Relaxed crystal structures

LiTaTeO6 (R3), relaxed in HSE06:
{"group": "R3", "cell": {"a": 5.13, "c": 13.395}, "sites": [["Li", "3a", 0, 0, 0], ["Ta", "3a", 0, 0, 0.2788], ["Te", "3a", 0, 0, 0.7796], ["O", "9b", 0.0136, 0.412, 0.5345], ["O", "9b", 0.0497, 0.7096, 0.3679]]}
